Relaxed crystal structures

Cs2NaTiF6 (R-3m), relaxed in PBE:
{"group": "R-3m", "cell": {"a": 6.421, "c": 31.159}, "sites": [["Ti", "3a", 0, 0, 0], ["Ti", "3b", 0, 0, 0.5], ["Na", "6c", 0, 0, 0.4028], ["Cs", "6c", 0, 0, 0.1275], ["Cs", "6c", 0, 0, 0.2817], ["F", "18h", 0.1431, 0.8569, 0.4613], ["F", "18h", 0.1835, 0.8165, 0.6308]]}

NaGdTiO4 (P4/nmm), relaxed in PBE:
{"group": "P4/nmm", "origin": 1, "cell": {"a": 3.736, "c": 12.903}, "sites": [["Na", "2c", 0, 0.5, 0.583], ["Gd", "2c", 0, 0.5, 0.8944], ["Ti", "2c", 0, 0.5, 0.2664], ["O", "4f", 0, 0, 0.2282], ["O", "2c", 0, 0.5, 0.0662], ["O", "2c", 0, 0.5, 0.4031]]}

NaMnTiCl7 (R3), relaxed in PBE:
{"group": "R3", "cell": {"a": 7.033, "c": 25.884}, "sites": [["Ti", "3a", 0, 0, 0], ["Mn", "3a", 0, 0, 0.12], ["Cl", "3a", 0, 0, 0.2056], ["Na", "3a", "-1/3", "1/3", 0.6513], ["Cl", "9b", 0.0598, 0.2984, 0.064], ["Cl", "9b", 0.9444, 0.6984, 0.9573]]}

NaNiTiCl7 (C2/m), relaxed in PBE:
{"group": "I2/m", "cell": {"a": 14.937, "b": 13.952, "c": 7.03, "beta": 119.14}, "sites": [["Ni", "2a", 0, 0, 0], ["Ni", "2b", 0, 0.5, 0], ["Ti", "4g", 0, 0.2564, 0], ["Na", "4h", 0, 0.1327, 0.5], ["Cl", "4i", 0.0951, 0, 0.3707], ["Cl", "8j", 0.1, 0.2646, 0.373], ["Cl", "8j", 0.1068, 0.1369, 0.9783], ["Cl", "8j", 0.1004, 0.3899, 0.9795]]}

NaNiTiCl7 (P-1), relaxed in PBE:
{"group": "P-1", "cell": {"a": 7.19, "b": 12.478, "c": 11.808, "alpha": 48.94, "beta": 73.5, "gamma": 102.45}, "sites": [["Ni", "1d", -0.5, 0, 0], ["Ni", "1e", 0.5, 0.5, 0], ["Ti", "2i", 0.4273, 0.2628, 0.9217], ["Na", "2i", 0.9724, 0.3842, -0.0445], ["Cl", "2i", 0.5816, 0.1059, 0.0988], ["Cl", "2i", 0.266, 0.4795, 0.2225], ["Cl", "2i", 0.3223, 0.7129, 0.2856], ["Cl", "2i", 0.1428, 0.9882, 0.1001], ["Cl", "2i", 0.6997, 0.6064, 0.254], ["Cl", "2i", 0.204, 0.2271, 0.1484], ["Cl", "2i", 0.646, 0.3645, 0.1664]]}

NaMnTiI7 (R3), relaxed in PBE:
{"group": "R3", "cell": {"a": 7.795, "c": 31.941}, "sites": [["Ti", "3a", 0, 0, 0], ["Mn", "3a", 0, 0, 0.1073], ["I", "3a", 0, 0, 0.187], ["Na", "3a", 0, 0, 0.3528], ["I", "9b", -0.0312, 0.276, 0.0605], ["I", "9b", 1.0254, 0.7203, 0.9586]]}

NaMnTiI7 (P63mc), relaxed in PBE:
{"group": "P6_3mc", "cell": {"a": 10.324, "c": 12.645}, "sites": [["Na", "2b", "1/3", "2/3", 0], ["Mn", "2b", "1/3", "2/3", 0.4474], ["Ti", "2b", "1/3", "2/3", 0.7103], ["I", "2b", "1/3", "2/3", 0.2428], ["I", "6c", 0.2051, 0.7949, 0.8162], ["I", "6c", 0.4605, 0.5395, 0.5614]]}
